Relaxed crystal structures

Cr2Th3N6 (I4/mmm), relaxed in r2SCAN:
{"group": "I4/mmm", "cell": {"a": 3.864, "c": 19.387}, "sites": [["Cr", "4e", 0, 0, 0.4057], ["Th", "2a", 0, 0, 0], ["Th", "4e", 0, 0, 0.1791], ["N", "4e", 0, 0, 0.2995], ["N", "8g", 0, 0.5, 0.0865]]}
